Relaxed structures from a DFT study of interstitial H in amorphous In-Zn oxide (In:Zn = 5:1)

They can include metastable forms and reference structures, such as a clean host or a free molecule. Learned potentials proposed many of the starting structures, and made any amorphous part.

A periodic cell (HIn60O102Zn12, charge +1), relaxed in HSE06:
175
Lattice="13.2983 0 0 0 13.2983 0 0 0 13.2983" pbc="T T T"
O 11.131 6.936 0.018
O 5.952 11.182 0.064
In 12.518 5.332 0.307
In 0.763 11.696 0.337
Zn 6.297 13.115 0.274
In 4.314 7.5 0.442
In 7.954 10.443 0.371
In 6.811 5.375 0.463
O 0.764 0.605 0.571
O 0.445 3.682 0.594
O 8.598 8.372 0.615
O 3.245 2.669 0.803
In 10.962 9.002 0.776
O 2.93 12.136 0.819
In 10.12 13.057 0.868
O 0.607 6.824 0.957
O 13.019 9.849 0.956
O 3.004 8.941 1.052
O 10.05 10.926 1.191
O 3.388 5.54 1.382
Zn 10.09 3.907 1.618
O 11.542 1.196 1.713
O 5.987 7.07 1.672
O 6.151 0.974 1.823
In 5.054 2.652 1.921
O 8.742 5.522 1.898
In 1.87 3.728 2.116
O 6.095 4.436 2.237
O 11.649 4.95 2.341
In 7.787 7.924 2.517
O 0.814 11.81 2.531
O 8.963 2.725 2.615
O 7.655 10.072 2.594
In 0.103 0.519 2.668
Zn 10.43 6.427 2.669
Zn 4.745 5.855 2.836
In 1.261 7.197 2.814
O 10.341 8.354 2.783
Zn 2.844 11.898 2.792
O 9.264 13.039 2.806
Zn 13.066 10.235 2.955
In 7.545 1.028 3.277
O 0.889 2.297 3.306
In 9.564 10.891 3.261
O 3.621 3.16 3.433
In 7.774 4.371 3.48
O 1.109 5.207 3.545
In 10.508 1.471 3.615
O 3.055 7.381 3.769
O 0.053 8.512 3.786
O 4.197 10.941 3.846
O 3.024 0.103 3.953
O 12.003 0.073 4.1
O 7.715 6.732 4.219
O 11.445 10.502 4.159
O 6.504 2.679 4.336
In 12.414 4.626 4.337
In 6.482 10.654 4.34
O 6.608 12.765 4.401
O 5.783 8.746 4.56
O 11 6.233 4.693
In 3.74 9.107 4.696
In 2.272 1.82 4.803
O 11.345 2.944 4.83
O 4.756 5.518 4.775
In 11.496 8.375 4.784
O 8.827 1.37 4.955
In 2.586 5.516 5.04
O 8.539 10.964 5.117
In 4.776 3.427 5.243
In 4.636 12.872 5.151
Zn 6.077 6.992 5.323
O 8.203 4.486 5.466
In 11.934 12.012 5.597
In 9.146 6.256 5.781
O 4.176 1.437 5.986
O 2.662 3.65 5.982
O 9.756 8.302 6.025
In 8.39 12.944 5.962
O 0.781 1.33 6.226
O 0.052 4.785 6.215
In 7.605 2.672 6.296
O 2.119 6.732 6.54
O 5.401 11.489 6.506
O 10.624 0.124 6.576
O 0.368 11.463 6.551
In 11.09 2.162 6.709
O 3.374 9.273 6.692
O 12.438 8.193 6.825
Zn 9.13 10.085 6.832
O 7.097 0.851 7.196
O 5.643 3.555 7.213
O 5.72 7.097 7.24
O 11.039 10.765 7.189
In 0.952 3.175 7.329
In 0.228 6.485 7.397
O 9.311 2.892 7.459
O 8.539 11.824 7.737
In 1.062 13.16 7.654
In 3.514 7.478 7.808
O 9.236 6.164 7.912
In 12.875 10.005 7.884
In 4.433 1.816 8.016
In 10.473 7.853 8.014
In 4.063 10.718 8.042
O 12.307 2.752 8.204
H 11.047 5.515 8.222
In 6.625 12.337 8.301
In 5.814 5.291 8.429
In 10.497 12.419 8.445
O 2.273 1.768 8.478
Zn 6.847 8.45 8.5
O 8.715 9.049 8.538
O 2.433 11.917 8.586
O 4.753 13.142 8.642
O 11.82 5.915 8.661
O 5.994 10.25 8.949
O 12.644 12.919 8.897
O 1.287 7.126 9.082
O 0.984 4.155 9.259
O 4.009 5.95 9.267
In 9.001 2.622 9.398
O 3.678 8.858 9.417
O 11.496 8.898 9.453
O 7.24 4.13 9.601
O 0.603 10.286 9.642
O 10.045 0.842 9.697
O 6.655 6.92 9.768
In 12.218 4.007 9.916
O 4.841 2.264 10.04
In 8.53 5.814 9.956
O 10.121 4.168 10.276
In 1.803 8.729 10.324
In 1.771 2.409 10.398
O 10.194 11.653 10.388
In 9.555 9.616 10.451
O 6.863 12.67 10.46
In 1.67 5.679 10.563
In 1.867 11.838 10.582
In 4.703 0.191 10.683
In 12.033 0.3 10.734
In 4.746 7.339 10.743
O 9.646 7.31 10.821
O 12.997 2.204 11.123
In 6.065 10.603 11.054
O 4.097 11.501 11.099
O 2.431 0.554 11.224
In 6.346 2.959 11.21
In 11.726 7.377 11.155
Zn 12.475 10.281 11.151
In 8.815 13.157 11.197
O 8.245 2.136 11.363
O 2.557 4.016 11.447
O 12.853 5.532 11.373
O 0.124 8.443 11.562
O 7.932 10.04 11.623
O 2.653 7.225 11.707
O 13.243 12.063 11.693
O 10.966 9.428 12.039
Zn 9.453 3.653 12.089
O 5.014 8.905 12.144
O 1.936 10.35 12.215
O 8.265 5.265 12.274
O 10.895 0.612 12.44
O 5.144 6.068 12.442
O 4.923 0.798 12.627
Zn 9.207 6.936 12.767
In 3.825 4.434 12.926
O 5.777 3.573 13.063
In 3.912 10.559 13.091
O 10.975 3.669 13.218
O 8.274 12.706 13.183
In 2.894 0.786 13.287
In 12.477 2.094 13.272
In 1.21 8.523 13.282

A periodic cell (HIn60O102Zn12, charge +1), relaxed in r2SCAN:
175
Lattice="13.2983 0 0 0 13.2983 0 0 0 13.2983" pbc="T T T"
O 5.94 11.239 0.04
Zn 6.312 13.161 0.242
In 12.533 5.328 0.27
O 11.056 6.876 0.33
In 0.74 11.722 0.323
In 7.936 10.447 0.368
In 6.83 5.435 0.498
In 4.277 7.534 0.512
O 0.762 0.633 0.561
O 0.49 3.686 0.562
O 8.626 8.415 0.553
In 10.948 9.014 0.746
O 3.266 2.685 0.845
O 2.935 12.182 0.789
O 12.998 9.873 0.93
In 10.127 13.091 0.882
O 0.608 6.803 0.955
O 2.924 8.967 1.109
O 10.063 10.945 1.168
O 3.36 5.572 1.447
O 11.494 1.373 1.728
Zn 10.396 3.506 1.673
O 5.962 7.152 1.728
O 6.11 0.966 1.817
O 8.608 5.752 1.927
In 5.08 2.703 1.99
In 1.865 3.785 2.125
O 6.08 4.511 2.292
O 11.659 4.831 2.345
Zn 10.492 6.398 2.385
In 7.889 7.862 2.507
O 0.816 11.84 2.508
In 0.114 0.584 2.645
O 8.946 2.732 2.593
O 7.644 10.041 2.592
In 1.366 7.217 2.774
O 10.28 8.353 2.804
Zn 2.82 11.897 2.769
O 9.278 13.029 2.822
Zn 4.773 5.963 2.903
Zn 13.094 10.251 2.929
In 9.584 10.819 3.242
In 7.539 1.015 3.257
O 0.851 2.37 3.328
In 7.825 4.41 3.447
O 3.598 3.216 3.471
O 1.104 5.246 3.564
In 10.502 1.42 3.698
O 0.122 8.53 3.73
O 3.053 0.17 3.837
O 3.143 7.38 3.779
O 4.141 10.95 3.847
O 12.012 0.019 4.028
O 11.485 10.471 4.132
O 6.504 2.675 4.305
O 7.662 6.792 4.324
In 12.409 4.621 4.351
In 6.502 10.615 4.365
O 6.635 12.739 4.391
O 11.011 6.223 4.67
In 11.55 8.32 4.703
O 5.717 8.781 4.749
In 2.283 1.842 4.782
O 4.784 5.524 4.83
In 3.676 9.14 4.785
O 11.341 2.921 4.868
O 8.8 1.36 4.964
In 2.615 5.494 5.03
O 8.576 10.911 5.113
In 4.63 12.855 5.081
In 4.802 3.437 5.256
O 8.308 4.442 5.429
Zn 6.041 7.004 5.4
In 11.954 11.994 5.563
In 9.134 6.274 5.76
O 4.186 1.416 5.956
O 2.686 3.642 6.028
In 8.407 12.896 5.951
O 9.874 8.283 6.071
O 0.758 1.328 6.175
O 0.024 4.754 6.25
In 7.622 2.67 6.294
O 10.619 0.12 6.547
O 2.143 6.719 6.522
O 0.416 11.468 6.502
O 5.403 11.478 6.468
In 11.072 2.177 6.764
O 12.596 8.156 6.762
O 3.243 9.316 6.778
Zn 9.203 10.006 6.807
O 11.073 10.757 7.137
O 7.151 0.831 7.222
O 5.673 3.54 7.225
In 0.956 3.157 7.318
O 5.589 7.079 7.311
O 9.297 2.935 7.505
In 0.322 6.408 7.478
In 1.048 13.18 7.627
O 8.553 11.718 7.727
In 12.925 9.999 7.831
O 9.014 6.404 7.947
In 3.436 7.483 7.889
In 10.799 7.571 7.884
In 4.425 1.806 7.985
In 4.034 10.795 8.033
O 12.334 2.709 8.25
H 8.608 7.962 8.306
In 6.645 12.326 8.285
In 10.501 12.381 8.424
O 2.253 1.745 8.464
In 5.761 5.241 8.528
Zn 6.494 8.47 8.494
O 8.464 8.941 8.48
O 2.389 11.943 8.606
O 4.733 13.101 8.584
O 11.986 6.122 8.871
O 5.949 10.302 8.95
O 12.633 12.898 8.867
O 1.444 7.199 9.085
O 1.009 4.22 9.219
O 11.386 8.943 9.322
In 8.926 2.609 9.441
O 3.954 5.909 9.38
O 3.754 8.873 9.487
O 0.565 10.283 9.647
O 10.026 0.822 9.68
O 7.187 4.087 9.691
In 12.177 4.118 9.827
O 6.617 6.931 9.806
O 4.797 2.261 10.004
In 8.498 5.788 10.012
O 10.084 4.173 10.285
In 1.768 2.44 10.381
In 1.86 8.8 10.384
In 9.553 9.537 10.438
O 10.181 11.598 10.365
O 6.842 12.688 10.442
In 4.654 0.178 10.629
In 1.765 5.693 10.56
In 1.811 11.874 10.588
In 12.018 0.348 10.683
In 4.749 7.34 10.82
O 9.693 7.286 10.833
In 11.824 7.298 10.832
O 13.011 2.222 11.076
Zn 12.444 10.288 11.137
In 6.04 10.624 11.067
O 4.057 11.511 11.104
O 2.439 0.579 11.236
In 8.813 13.108 11.191
In 6.271 2.788 11.338
O 8.243 2.097 11.431
O 12.898 5.509 11.408
O 2.584 4.005 11.474
O 0.108 8.412 11.51
O 7.934 10.077 11.581
O 13.214 12.083 11.676
O 2.663 7.251 11.789
O 10.99 9.371 11.997
Zn 9.433 3.662 12.123
O 5.014 8.935 12.213
O 1.914 10.341 12.205
O 8.284 5.287 12.284
O 10.933 0.607 12.448
O 5.023 0.922 12.529
O 5.147 6.096 12.515
Zn 9.275 6.929 12.772
In 3.829 4.463 12.979
O 5.791 3.601 13.15
In 3.89 10.567 13.114
In 12.536 2.101 13.2
O 11.014 3.662 13.163
O 8.271 12.716 13.195
In 2.944 0.835 13.286
In 1.151 8.514 13.272

A periodic cell (HIn60O102Zn12, charge +1), relaxed in HSE06:
175
Lattice="13.2983 0 0 0 13.2983 0 0 0 13.2983" pbc="T T T"
O 5.954 11.203 0.052
In 12.545 5.327 0.266
O 11.063 6.87 0.325
In 0.746 11.7 0.329
Zn 6.308 13.132 0.264
In 7.944 10.428 0.352
In 6.826 5.414 0.489
In 4.303 7.527 0.51
O 0.746 0.613 0.569
O 0.476 3.682 0.589
O 8.627 8.409 0.558
In 10.948 9.015 0.744
O 3.25 2.672 0.819
O 2.906 12.143 0.797
O 13.008 9.859 0.922
In 10.112 13.09 0.875
O 0.619 6.803 0.962
O 2.954 8.954 1.066
O 10.049 10.943 1.174
O 3.381 5.535 1.432
O 11.487 1.383 1.746
Zn 10.464 3.461 1.704
O 5.97 7.107 1.721
O 6.159 0.98 1.82
In 5.067 2.665 1.926
O 8.587 5.746 1.939
In 1.876 3.757 2.132
O 6.12 4.434 2.254
Zn 10.481 6.389 2.327
O 11.664 4.846 2.375
In 7.893 7.845 2.5
O 0.796 11.837 2.51
In 0.094 0.568 2.645
O 8.976 2.726 2.62
O 7.651 10.023 2.586
In 1.305 7.199 2.804
O 10.293 8.328 2.787
Zn 2.815 11.897 2.786
O 9.271 13.034 2.808
Zn 4.793 5.859 2.857
Zn 13.063 10.252 2.926
In 9.561 10.846 3.239
In 7.539 1.022 3.284
O 0.902 2.312 3.31
O 3.637 3.17 3.442
In 7.844 4.376 3.444
O 1.108 5.221 3.569
In 10.499 1.403 3.716
O 0.068 8.524 3.725
O 3.062 7.413 3.813
O 3.046 0.13 3.905
O 4.152 10.939 3.851
O 12.007 0.015 4.041
O 11.447 10.48 4.133
O 6.528 2.678 4.348
O 7.672 6.829 4.333
In 6.484 10.618 4.307
In 12.389 4.64 4.384
O 6.611 12.729 4.388
O 11.02 6.228 4.742
In 11.514 8.322 4.691
In 2.292 1.827 4.794
O 4.772 5.515 4.786
O 5.705 8.809 4.759
In 3.672 9.148 4.79
O 11.364 2.907 4.868
O 8.804 1.336 4.972
In 2.618 5.513 5.024
O 8.549 10.929 5.102
In 4.631 12.863 5.119
In 4.796 3.426 5.244
O 8.3 4.458 5.428
Zn 6.023 7.016 5.37
In 11.933 11.991 5.571
In 9.128 6.288 5.756
O 4.191 1.43 5.98
O 2.676 3.646 5.98
In 8.377 12.894 5.96
O 9.876 8.299 6.074
O 0.789 1.336 6.209
In 7.618 2.675 6.296
O 0.033 4.769 6.26
O 0.383 11.484 6.52
O 5.358 11.516 6.519
O 10.627 0.127 6.561
O 2.166 6.677 6.558
In 11.08 2.175 6.758
O 12.602 8.178 6.775
O 3.248 9.313 6.779
Zn 9.191 10.027 6.803
O 7.124 0.831 7.198
O 5.654 3.562 7.222
O 11.061 10.773 7.155
In 0.97 3.173 7.318
O 5.585 7.089 7.293
O 9.296 2.898 7.498
In 0.324 6.433 7.469
In 1.032 13.18 7.643
O 8.531 11.747 7.731
In 12.909 10.014 7.841
O 9.037 6.426 7.935
In 3.439 7.491 7.894
In 10.808 7.59 7.87
In 4.425 1.822 8.01
In 4.014 10.79 8.044
O 12.327 2.745 8.23
H 8.617 7.988 8.3
In 6.613 12.343 8.289
In 10.489 12.397 8.428
O 2.269 1.79 8.481
In 5.762 5.276 8.491
Zn 6.495 8.486 8.492
O 8.463 8.956 8.48
O 2.387 11.958 8.611
O 4.731 13.146 8.641
O 11.993 6.144 8.861
O 12.621 12.915 8.882
O 5.926 10.313 8.958
O 1.44 7.191 9.088
O 1 4.22 9.226
O 11.375 8.942 9.326
In 8.999 2.626 9.441
O 3.975 5.922 9.371
O 3.738 8.869 9.486
O 7.222 4.145 9.633
O 0.575 10.274 9.638
O 10.037 0.821 9.712
In 12.189 4.145 9.804
O 6.613 6.943 9.793
O 4.86 2.27 10.029
In 8.508 5.828 9.983
O 10.106 4.204 10.274
In 1.748 2.439 10.391
In 1.851 8.788 10.38
In 9.562 9.547 10.447
O 10.145 11.605 10.351
O 6.84 12.679 10.447
In 1.761 5.691 10.55
In 1.837 11.869 10.595
In 4.681 0.208 10.678
In 12.03 0.33 10.708
In 4.744 7.338 10.816
O 9.709 7.289 10.83
In 11.834 7.299 10.808
O 13.011 2.207 11.083
In 6.04 10.624 11.066
O 4.069 11.523 11.117
O 2.426 0.581 11.233
In 6.344 2.942 11.244
Zn 12.476 10.271 11.16
In 8.792 13.102 11.169
O 8.257 2.144 11.39
O 12.891 5.515 11.404
O 2.573 4.01 11.461
O 0.105 8.403 11.518
O 7.928 10.059 11.575
O 13.24 12.069 11.681
O 2.651 7.242 11.767
O 10.986 9.387 12.006
Zn 9.463 3.702 12.116
O 5.015 8.927 12.197
O 1.92 10.324 12.187
O 8.271 5.295 12.277
O 10.984 0.593 12.482
O 5.137 6.092 12.51
O 4.939 0.826 12.617
Zn 9.279 6.936 12.758
In 3.823 4.448 12.957
O 5.781 3.597 13.083
In 3.894 10.56 13.099
In 12.544 2.095 13.203
O 11.027 3.66 13.178
O 8.283 12.719 13.168
In 2.906 0.802 13.288
In 1.173 8.496 13.266

A periodic cell (HIn60O102Zn12, charge -1), relaxed in r2SCAN:
175
Lattice="13.2983 0 0 0 13.2983 0 0 0 13.2983" pbc="T T T"
In 2.868 0.774 0.046
O 5.913 11.141 0.092
In 12.498 5.311 0.254
In 6.83 5.394 0.435
O 11.019 6.865 0.352
In 4.247 7.466 0.43
In 7.911 10.389 0.385
In 0.735 11.682 0.359
Zn 6.274 13.064 0.35
O 0.752 0.586 0.59
O 0.449 3.668 0.583
O 8.555 8.323 0.562
In 10.917 8.985 0.746
O 3.25 2.665 0.848
O 2.906 12.098 0.864
In 10.083 13.031 0.894
O 0.588 6.784 0.951
O 12.984 9.845 0.955
O 2.934 8.919 1.081
O 10.032 10.895 1.178
O 3.36 5.528 1.392
Zn 10.056 3.89 1.554
O 11.556 1.162 1.685
O 5.957 7.1 1.67
O 8.704 5.561 1.81
O 6.065 0.875 1.928
In 5.077 2.643 1.974
In 1.877 3.777 2.111
O 6.063 4.474 2.226
O 11.624 4.844 2.313
O 8.947 2.631 2.468
Zn 10.528 6.463 2.465
In 7.831 7.86 2.528
O 7.62 10.041 2.615
O 0.842 11.795 2.575
In 0.124 0.518 2.699
Zn 4.754 5.907 2.841
In 1.301 7.222 2.783
O 10.177 8.39 2.821
Zn 2.876 11.902 2.836
O 9.258 12.991 2.838
Zn 13.078 10.235 2.958
In 7.565 1.016 3.287
O 0.949 2.294 3.28
In 9.565 10.802 3.265
In 7.793 4.387 3.392
O 3.666 3.182 3.497
In 10.521 1.494 3.57
O 1.098 5.23 3.551
O 0.048 8.509 3.742
O 3.075 7.43 3.77
O 4.258 10.979 3.89
O 3.055 0.113 4.008
O 11.973 0.024 4.06
O 11.468 10.476 4.149
O 7.607 6.595 4.247
O 6.585 2.723 4.284
In 12.381 4.647 4.326
In 6.518 10.676 4.402
O 11.064 6.297 4.584
O 6.675 12.824 4.562
O 5.818 8.763 4.681
In 3.765 9.131 4.747
In 2.337 1.883 4.801
O 11.565 2.817 4.778
O 4.699 5.578 4.758
In 11.502 8.37 4.792
O 8.883 1.378 4.954
O 8.971 4.281 5.035
In 2.575 5.54 5.047
O 8.576 10.962 5.145
In 4.66 12.933 5.227
In 4.889 3.5 5.309
Zn 6.039 6.963 5.412
In 11.927 11.997 5.586
In 9.17 6.189 5.705
O 2.654 3.675 6.005
O 9.735 8.255 6.012
In 8.473 12.988 6.03
O 4.3 1.539 6.072
O 0.818 1.328 6.192
In 7.875 2.87 6.193
O 13.256 4.774 6.264
O 2.049 6.744 6.546
O 10.648 0.132 6.601
O 0.366 11.45 6.555
O 5.424 11.561 6.59
In 11.185 2.174 6.687
O 6.341 4.236 6.661
O 3.294 9.339 6.723
O 12.435 8.191 6.791
Zn 9.118 10.026 6.844
O 11.007 10.763 7.14
In 0.956 3.188 7.328
O 5.581 7.204 7.292
O 9.524 3.118 7.437
In 0.171 6.474 7.469
O 7.5 1.117 7.553
In 1.033 13.161 7.657
O 8.953 6.179 7.822
In 3.418 7.518 7.849
O 8.509 11.796 7.751
In 12.837 9.979 7.883
In 10.428 7.681 8.001
H 4.348 3.721 8.056
In 4.079 10.728 8.097
In 4.21 1.931 8.185
O 12.379 2.656 8.252
In 5.749 5.273 8.381
In 6.642 12.454 8.351
Zn 6.827 8.411 8.468
O 8.69 9.003 8.526
In 10.491 12.371 8.462
O 2.097 1.702 8.565
O 2.454 11.957 8.605
O 4.771 13.277 8.666
O 11.836 6.163 8.841
O 12.639 12.859 8.924
O 6.021 10.274 8.956
O 1.347 7.216 9.087
In 8.783 2.429 9.188
O 0.942 4.222 9.241
O 3.939 5.983 9.337
O 11.435 8.969 9.357
O 3.7 8.911 9.457
O 7.143 4.032 9.556
O 10.03 0.804 9.662
In 12.074 4.147 9.731
O 0.571 10.309 9.656
O 6.651 6.87 9.76
In 8.523 5.698 9.893
O 10.003 4.044 10.164
O 4.709 2.252 10.276
In 1.831 8.8 10.384
In 9.523 9.558 10.434
O 10.185 11.611 10.417
In 1.633 2.425 10.474
In 1.735 5.702 10.531
O 6.838 12.669 10.513
In 1.794 11.881 10.583
In 11.974 0.31 10.73
In 4.787 7.341 10.744
In 4.681 0.186 10.758
O 9.688 7.215 10.786
In 11.818 7.296 10.782
Zn 12.405 10.276 11.143
In 6.046 10.595 11.055
O 4.065 11.488 11.098
O 12.921 2.18 11.163
In 6.349 2.963 11.237
In 8.817 13.151 11.246
O 2.377 0.554 11.276
O 8.215 2.053 11.314
O 12.835 5.495 11.387
O 2.485 4.019 11.496
O 0.077 8.419 11.525
O 7.912 10.016 11.621
O 13.172 12.052 11.725
O 2.643 7.252 11.777
Zn 9.453 3.532 11.978
O 10.941 9.34 12.005
O 8.265 5.196 12.208
O 5.002 8.889 12.169
O 1.905 10.337 12.21
O 10.759 0.58 12.418
O 5.137 6.032 12.436
O 4.885 0.72 12.739
Zn 9.26 6.868 12.721
In 3.84 4.379 12.927
O 5.798 3.533 13.121
In 3.88 10.536 13.108
O 10.94 3.653 13.156
O 8.212 12.662 13.237
In 12.458 2.098 13.277
In 1.146 8.492 13.266

A periodic cell (HIn60O102Zn12, charge -1), relaxed in HSE06:
175
Lattice="13.2983 0 0 0 13.2983 0 0 0 13.2983" pbc="T T T"
In 2.876 0.763 0.04
O 5.932 11.131 0.094
In 12.529 5.321 0.255
Zn 6.285 13.055 0.344
In 6.828 5.393 0.447
O 11.052 6.882 0.376
In 4.294 7.475 0.444
In 7.92 10.374 0.365
In 0.764 11.67 0.357
O 0.763 0.571 0.591
O 0.456 3.665 0.6
O 8.567 8.33 0.566
In 10.942 9 0.741
O 3.261 2.655 0.841
O 0.626 6.786 0.945
O 13.012 9.838 0.943
O 2.912 12.088 0.854
In 10.085 13.015 0.883
O 2.978 8.918 1.038
O 10.032 10.887 1.182
O 3.389 5.515 1.388
Zn 10.114 3.902 1.615
O 11.56 1.149 1.684
O 5.986 7.074 1.671
O 6.13 0.931 1.876
O 8.723 5.561 1.857
In 5.079 2.642 1.971
In 1.883 3.741 2.124
O 6.108 4.443 2.221
O 11.671 4.877 2.342
O 8.982 2.649 2.501
Zn 10.547 6.477 2.466
In 7.866 7.835 2.521
O 7.625 10.007 2.59
O 0.838 11.789 2.567
In 0.117 0.499 2.682
Zn 4.775 5.843 2.823
In 1.25 7.193 2.805
O 10.183 8.398 2.823
Zn 2.878 11.904 2.839
O 9.264 12.981 2.813
Zn 13.059 10.233 2.952
In 7.577 1.014 3.271
O 0.975 2.245 3.273
In 9.55 10.794 3.257
In 7.816 4.361 3.417
O 3.669 3.165 3.48
In 10.531 1.472 3.58
O 1.104 5.205 3.555
O 13.29 8.489 3.72
O 3.001 7.445 3.801
O 4.24 10.931 3.853
O 3.082 0.098 4.028
O 11.994 0.038 4.074
O 11.448 10.489 4.154
O 6.559 2.703 4.278
O 7.625 6.616 4.26
In 6.473 10.65 4.304
In 12.376 4.658 4.357
O 6.632 12.766 4.441
O 11.043 6.29 4.617
O 4.691 5.565 4.74
O 5.779 8.765 4.685
In 3.738 9.13 4.748
In 2.328 1.852 4.815
O 11.52 2.844 4.795
In 11.476 8.375 4.797
O 8.883 1.341 4.921
In 2.572 5.543 5.046
O 8.857 4.273 5.141
O 8.532 10.935 5.116
In 4.696 12.966 5.238
In 4.855 3.483 5.3
Zn 6.025 6.971 5.392
In 11.909 12.007 5.591
In 9.161 6.187 5.724
O 2.625 3.672 5.974
O 9.74 8.252 6.032
In 8.416 12.937 5.964
O 4.247 1.541 6.073
O 0.822 1.337 6.221
In 7.773 2.768 6.205
O 13.279 4.812 6.265
O 10.632 0.137 6.587
O 2.088 6.719 6.572
O 0.337 11.476 6.57
O 5.367 11.567 6.586
In 11.125 2.173 6.686
O 6.246 4.125 6.733
O 3.294 9.327 6.724
O 12.448 8.227 6.786
Zn 9.109 10.041 6.85
O 10.995 10.785 7.149
O 7.235 0.928 7.206
In 0.941 3.195 7.325
O 5.591 7.173 7.29
In 0.189 6.522 7.444
O 9.398 2.95 7.465
O 8.497 11.804 7.74
In 1.011 13.168 7.68
O 9.002 6.174 7.845
In 3.45 7.521 7.845
In 12.816 10.012 7.89
In 10.436 7.703 8.002
H 4.235 3.709 8.114
In 4.051 10.733 8.082
In 4.187 1.919 8.188
O 12.316 2.759 8.211
In 6.602 12.45 8.297
In 5.746 5.263 8.395
In 10.452 12.408 8.444
Zn 6.815 8.432 8.475
O 8.694 9.001 8.541
O 2.066 1.698 8.585
O 2.43 11.95 8.612
O 4.739 13.274 8.685
O 11.869 6.203 8.825
O 5.991 10.279 8.945
O 12.598 12.893 8.917
O 1.35 7.196 9.086
O 0.954 4.199 9.254
O 3.954 5.987 9.345
In 8.951 2.592 9.362
O 11.435 8.977 9.357
O 3.687 8.903 9.45
O 7.194 4.088 9.593
O 0.575 10.303 9.649
O 10.003 0.825 9.681
In 12.121 4.224 9.719
O 6.634 6.891 9.762
In 8.508 5.789 9.911
O 10.07 4.163 10.235
O 4.796 2.235 10.258
In 1.819 8.784 10.362
In 9.543 9.588 10.431
O 10.171 11.64 10.393
In 1.619 2.409 10.49
In 1.81 5.684 10.485
O 6.854 12.681 10.474
In 1.827 11.869 10.594
In 4.708 0.19 10.76
In 11.975 0.272 10.751
O 9.721 7.24 10.799
In 11.846 7.306 10.761
In 4.775 7.354 10.754
In 6.061 10.609 11.034
O 4.092 11.493 11.107
O 12.935 2.131 11.187
In 6.378 2.985 11.236
Zn 12.441 10.267 11.165
In 8.812 13.158 11.234
O 2.393 0.549 11.279
O 8.259 2.126 11.369
O 12.84 5.511 11.388
O 2.516 4.003 11.479
O 0.084 8.425 11.534
O 7.915 10.016 11.604
O 2.64 7.249 11.741
O 13.206 12.043 11.727
O 10.942 9.377 12.011
Zn 9.47 3.642 12.058
O 8.269 5.255 12.245
O 5.021 8.894 12.158
O 1.925 10.332 12.196
O 10.774 0.552 12.424
O 5.13 6.045 12.443
O 4.88 0.696 12.74
Zn 9.297 6.905 12.731
In 3.839 4.384 12.93
O 5.795 3.56 13.097
In 3.902 10.537 13.093
O 10.977 3.663 13.203
O 8.23 12.653 13.209
In 12.474 2.091 13.286
In 1.188 8.479 13.253
